Relaxed point defects in SbTe2 (P-3m1)

Each is one defect in a periodic cell, named by the atoms that it adds and removes. Nearby atoms may have rearranged, and its site needn't be the most stable one. Unless it was free, the lattice is the bulk crystal's, which may come from another functional.

One Sb vacancy (Sb17Te36), relaxed in r2SCAN+D4:
53
Lattice="-12.3745 0 0 6.1872 -10.7166 0 0 0 13.087" pbc="T T T"
Sb -1.985 -10.703 0.214
Sb 0.019 -7.093 0.213
Sb -10.194 -3.502 0.222
Te -6.156 -10.211 1.366
Te -8.1 -4.878 1.736
Te -6.018 -1.094 1.699
Te 2.154 -8.291 1.816
Te -4.117 -4.753 1.765
Te 0.023 -4.673 1.944
Te -2.026 -8.248 1.998
Te -2.185 -1.11 1.982
Te -9.922 -1.331 2.609
Te 0.037 -9.524 4.627
Te -2.072 -5.928 4.648
Te -8.162 -2.435 4.584
Te 4.152 -9.451 4.737
Te -4.177 -9.449 4.671
Te 2.123 -5.943 4.697
Te -4.136 -2.395 4.712
Te -0.027 -2.398 4.723
Te -6.213 -5.979 4.77
Sb -0.071 -7.117 6.341
Sb -6.175 -10.695 6.542
Sb -2.038 -10.695 6.485
Sb -4.127 -7.148 6.542
Sb -2.046 -3.544 6.542
Sb -4.126 -0.009 6.516
Sb -8.243 -7.112 6.599
Sb 2.055 -3.578 6.568
Sb -6.128 -3.62 6.744
Te -2.071 -8.37 8.315
Te -10.261 -1.13 8.348
Te -6.094 -8.342 8.413
Te -4.098 -4.759 8.436
Te -0.006 -4.78 8.373
Te -2.063 -1.223 8.362
Te -6.208 -1.133 8.387
Te 1.972 -8.286 8.501
Te -8.266 -4.73 8.457
Te 3.809 -9.258 10.475
Te -6.13 -5.878 11.086
Te 0.131 -2.447 11.102
Te -4.059 -2.316 11.141
Te -0.174 -9.454 11.348
Te -2.058 -5.942 11.319
Te -8.257 -2.28 11.269
Te 2.062 -5.759 11.385
Te -5.765 -10.437 11.718
Sb 2.064 -10.58 12.862
Sb -8.277 -7.071 12.87
Sb -6.152 -3.531 12.872
Sb -4.025 -6.972 13.086
Sb -1.999 -3.463 13.086

One Sb vacancy (Sb17Te36), relaxed in r2SCAN+rVV10:
53
Lattice="-12.3701 0 0 6.1851 -10.7128 0 18.5552 -10.7128 12.9614" pbc="T T T"
Sb -4.092 -7.021 0.055
Sb -10.227 -3.559 0.075
Sb -2.002 -10.714 0.179
Sb 0.036 -7.15 0.234
Te 6.16 -10.151 1.354
Te 0.127 -11.828 1.7
Te 4.23 -4.806 1.702
Te -4.059 -4.693 1.698
Te 2.172 -8.325 1.848
Te 4.043 -11.912 1.95
Te 0.025 -4.698 1.895
Te -2.036 -8.265 2.013
Te 8.565 -12.056 2.516
Te 10.334 -13.154 4.533
Te 2.045 -13.132 4.643
Te 6.158 -13.123 4.648
Te 0.039 -9.511 4.572
Te 8.18 -9.45 4.578
Te -2.056 -5.937 4.558
Te 2.118 -5.929 4.645
Te 4.152 -9.451 4.667
Te 6.163 -5.992 4.674
Sb -0.048 -7.186 6.266
Sb 10.306 -10.699 6.405
Sb 8.264 -7.146 6.439
Sb 4.116 -14.264 6.47
Sb 8.234 -14.282 6.527
Sb 2.077 -10.724 6.485
Sb 6.192 -10.693 6.459
Sb 12.42 -14.348 6.629
Sb 4.133 -7.131 6.557
Te 10.288 -8.391 8.244
Te 14.439 -15.48 8.349
Te 4.111 -11.928 8.29
Te 8.291 -11.816 8.303
Te 12.337 -11.848 8.306
Te 6.296 -8.336 8.331
Te 6.168 -15.523 8.446
Te 10.291 -15.445 8.394
Te 2.022 -8.342 8.413
Te 4.019 -9.344 10.507
Te 6.304 -13.457 10.566
Te 12.433 -16.626 10.978
Te 14.492 -13.027 10.972
Te 10.301 -12.987 11.095
Te 16.441 -16.785 11.219
Te 12.254 -9.48 11.22
Te 8.326 -16.627 11.265
Te 6.631 -10.455 11.62
Sb 12.401 -14.249 12.718
Sb 10.364 -17.843 12.819
Sb 16.599 -14.247 12.793
Sb 14.477 -10.631 12.787
